Relaxed structures from a DFT study of CH2CCH adsorbed on N-terminated ε-TaN(10-11)

They can include metastable forms and reference structures, such as a clean host or a free molecule. Learned potentials proposed many of the starting structures, and made any amorphous part.

A slab (C3H3N48Ta48), relaxed in rev-vdW-DF2 with the first 56 atoms held:
102
Lattice="10.7408 0 0 0 10.4199 0 0 0 25" pbc="T T F"
N 3.712 1.023 6
N 9.083 3.628 6
N 3.712 6.233 6
N 9.083 8.838 6
Ta 5.541 0 6.553
Ta 0.17 2.605 6.553
Ta 5.541 5.21 6.553
Ta 0.17 7.815 6.553
Ta 2.224 0 6.961
N 7.594 0.559 6.961
Ta 7.594 2.605 6.961
N 2.224 3.164 6.961
Ta 2.224 5.21 6.961
N 7.594 5.769 6.961
Ta 7.594 7.815 6.961
N 2.224 8.374 6.961
Ta 9.648 0 7.369
Ta 4.277 2.605 7.369
Ta 9.648 5.21 7.369
Ta 4.277 7.815 7.369
N 0.735 1.023 7.922
N 6.106 3.628 7.922
N 0.735 6.233 7.922
N 6.106 8.838 7.922
N 5.292 1.023 8.447
N 10.662 3.628 8.447
N 5.292 6.233 8.447
N 10.662 8.838 8.447
Ta 7.12 0 9
Ta 1.75 2.605 9
Ta 7.12 5.21 9
Ta 1.75 7.815 9
Ta 3.803 0 9.408
N 9.174 0.559 9.408
Ta 9.174 2.605 9.408
N 3.803 3.164 9.408
Ta 3.803 5.21 9.408
N 9.174 5.769 9.408
Ta 9.174 7.815 9.408
N 3.803 8.374 9.408
Ta 0.486 0 9.816
Ta 5.857 2.605 9.816
Ta 0.486 5.21 9.816
Ta 5.857 7.815 9.816
N 2.315 1.023 10.369
N 7.685 3.628 10.369
N 2.315 6.233 10.369
N 7.685 8.838 10.369
N 6.872 1.023 10.894
N 1.501 3.628 10.894
N 6.872 6.233 10.894
N 1.501 8.838 10.894
Ta 8.7 0 11.447
Ta 3.33 2.605 11.447
Ta 8.7 5.21 11.447
Ta 3.33 7.815 11.447
Ta 0.018 2.587 11.839
Ta 5.37 5.202 11.825
N 0.009 0.547 11.851
N 5.385 3.161 11.851
N 0.002 5.763 11.861
Ta 0.015 7.806 11.863
N 5.386 8.368 11.859
Ta 5.393 10.408 11.851
Ta 7.454 2.595 12.267
Ta 2.054 5.212 12.271
Ta 7.444 7.826 12.272
Ta 2.066 10.411 12.258
N 3.899 1.019 12.793
N 9.287 3.623 12.806
N 3.903 6.229 12.79
N 9.266 8.85 12.786
N 3.044 3.61 13.326
N 3.054 8.814 13.326
N 8.434 1.011 13.383
N 8.411 6.224 13.354
Ta 4.966 2.629 13.922
Ta 10.336 5.182 13.949
Ta 4.992 7.822 13.939
Ta 10.349 10.392 13.922
Ta 1.517 2.55 14.228
Ta 6.852 0.011 14.263
N 1.63 0.531 14.318
N 6.962 3.17 14.267
Ta 6.881 5.178 14.316
N 1.628 5.817 14.318
Ta 1.505 7.825 14.259
N 7.002 8.421 14.322
Ta 3.723 0.023 14.592
Ta 3.727 5.247 14.598
Ta 9.061 2.685 14.709
Ta 9.036 7.798 14.678
N 0.102 3.53 15.106
N 10.739 8.766 15.144
N 5.36 0.98 15.156
N 5.359 6.185 15.168
C 8.518 4.978 15.791
C 9.47 6.064 15.894
C 8.488 3.792 16.638
H 10.174 6.052 16.743
H 7.49 3.416 16.906
H 9.193 3.761 17.48

A slab (C3H3N48Ta48), relaxed in rev-vdW-DF2 with the first 56 atoms held:
102
Lattice="10.7408 0 0 0 10.4199 0 0 0 25" pbc="T T F"
N 3.712 1.023 6
N 9.083 3.628 6
N 3.712 6.233 6
N 9.083 8.838 6
Ta 5.541 0 6.553
Ta 0.17 2.605 6.553
Ta 5.541 5.21 6.553
Ta 0.17 7.815 6.553
Ta 2.224 0 6.961
N 7.594 0.559 6.961
Ta 7.594 2.605 6.961
N 2.224 3.164 6.961
Ta 2.224 5.21 6.961
N 7.594 5.769 6.961
Ta 7.594 7.815 6.961
N 2.224 8.374 6.961
Ta 9.648 0 7.369
Ta 4.277 2.605 7.369
Ta 9.648 5.21 7.369
Ta 4.277 7.815 7.369
N 0.735 1.023 7.922
N 6.106 3.628 7.922
N 0.735 6.233 7.922
N 6.106 8.838 7.922
N 5.292 1.023 8.447
N 10.662 3.628 8.447
N 5.292 6.233 8.447
N 10.662 8.838 8.447
Ta 7.12 0 9
Ta 1.75 2.605 9
Ta 7.12 5.21 9
Ta 1.75 7.815 9
Ta 3.803 0 9.408
N 9.174 0.559 9.408
Ta 9.174 2.605 9.408
N 3.803 3.164 9.408
Ta 3.803 5.21 9.408
N 9.174 5.769 9.408
Ta 9.174 7.815 9.408
N 3.803 8.374 9.408
Ta 0.486 0 9.816
Ta 5.857 2.605 9.816
Ta 0.486 5.21 9.816
Ta 5.857 7.815 9.816
N 2.315 1.023 10.369
N 7.685 3.628 10.369
N 2.315 6.233 10.369
N 7.685 8.838 10.369
N 6.872 1.023 10.894
N 1.501 3.628 10.894
N 6.872 6.233 10.894
N 1.501 8.838 10.894
Ta 8.7 0 11.447
Ta 3.33 2.605 11.447
Ta 8.7 5.21 11.447
Ta 3.33 7.815 11.447
N 5.383 3.169 11.848
Ta 5.383 5.212 11.842
Ta 0.028 7.787 11.848
Ta 5.383 0 11.851
N 0.008 0.556 11.862
Ta 0.01 2.599 11.856
N 0.009 5.745 11.86
N 5.387 8.381 11.865
Ta 7.438 2.616 12.261
Ta 2.064 5.199 12.258
Ta 7.445 7.818 12.277
Ta 2.064 10.414 12.266
N 3.9 1.025 12.798
N 9.25 3.635 12.804
N 3.899 6.238 12.795
N 9.301 8.827 12.807
N 8.401 1.002 13.321
N 3.038 3.606 13.328
N 8.42 6.215 13.33
N 3.061 8.819 13.332
Ta 4.971 2.631 13.935
Ta 10.336 5.181 13.929
Ta 4.991 7.864 13.943
Ta 10.339 10.379 13.955
N 6.944 3.252 14.236
Ta 6.841 5.241 14.248
Ta 1.539 7.754 14.236
N 1.617 0.585 14.319
Ta 1.475 2.604 14.261
N 1.624 5.743 14.315
Ta 6.926 0.056 14.444
N 7.051 8.423 14.368
Ta 3.733 0.048 14.604
Ta 3.716 5.249 14.59
Ta 9.113 7.798 14.609
Ta 8.97 2.572 14.701
N 0.069 8.676 15.13
N 5.304 1.042 15.194
N 10.712 3.518 15.152
N 5.352 6.2 15.163
C 9.21 0.402 15.782
C 8.01 1.108 16.062
H 9.854 0.118 16.636
C 7.916 2.26 16.855
H 6.951 2.761 16.957
H 8.656 2.463 17.64
